Relaxed crystal structures

AgPbTe2 (R-3m), relaxed in PBE:
{"group": "R-3m", "cell": {"a": 4.396, "c": 21.195}, "sites": [["Ag", "3a", 0, 0, 0], ["Pb", "3b", 0, 0, 0.5], ["Te", "6c", 0, 0, 0.2598]]}

PdPt2Ag (R-3m), relaxed in r2SCAN:
{"group": "R-3m", "cell": {"a": 2.767, "c": 28.192}, "sites": [["Ag", "3a", 0, 0, 0], ["Pd", "3b", 0, 0, 0.5], ["Pt", "6c", 0, 0, 0.2485]]}

Pd2PtAg (P4/mmm), relaxed in r2SCAN:
{"group": "P4/mmm", "cell": {"a": 4.023, "c": 3.832}, "sites": [["Ag", "1a", 0, 0, 0], ["Pt", "1c", 0.5, 0.5, 0], ["Pd", "2e", 0, 0.5, 0.5]]}

AgSnTe2 (I41/amd), relaxed in PBE:
{"group": "I4_1/amd", "origin": 1, "cell": {"a": 6.136, "c": 12.088}, "sites": [["Ag", "4a", 0, 0, 0], ["Sn", "4b", 0, 0, 0.5], ["Te", "8e", 0, 0, 0.2436]]}

AgSnTe2 (R-3m), relaxed in r2SCAN:
{"group": "R-3m", "cell": {"a": 4.295, "c": 20.85}, "sites": [["Ag", "3a", 0, 0, 0], ["Sn", "3b", 0, 0, 0.5], ["Te", "6c", 0, 0, 0.2536]]}

AgSnTe2 (I41/amd), relaxed in r2SCAN:
{"group": "I4_1/amd", "origin": 1, "cell": {"a": 6.098, "c": 12.034}, "sites": [["Ag", "4a", 0, 0, 0], ["Sn", "4b", 0, 0, 0.5], ["Te", "8e", 0, 0, 0.2456]]}

AgSbTe2 (R-3m), relaxed in r2SCAN:
{"group": "R-3m", "cell": {"a": 4.334, "c": 20.916}, "sites": [["Ag", "3a", 0, 0, 0], ["Sb", "3b", 0, 0, 0.5], ["Te", "6c", 0, 0, 0.2536]]}

AgSnTe2 (Pmmn), relaxed in r2SCAN:
{"group": "Pmmn", "origin": 2, "cell": {"a": 4.288, "b": 6.077, "c": 8.556}, "sites": [["Ag", "2a", 0.25, 0.25, 0.129], ["Sn", "2a", 0.25, 0.25, 0.6362], ["Te", "2b", 0.25, 0.75, 0.1137], ["Te", "2b", 0.25, 0.75, 0.63]]}
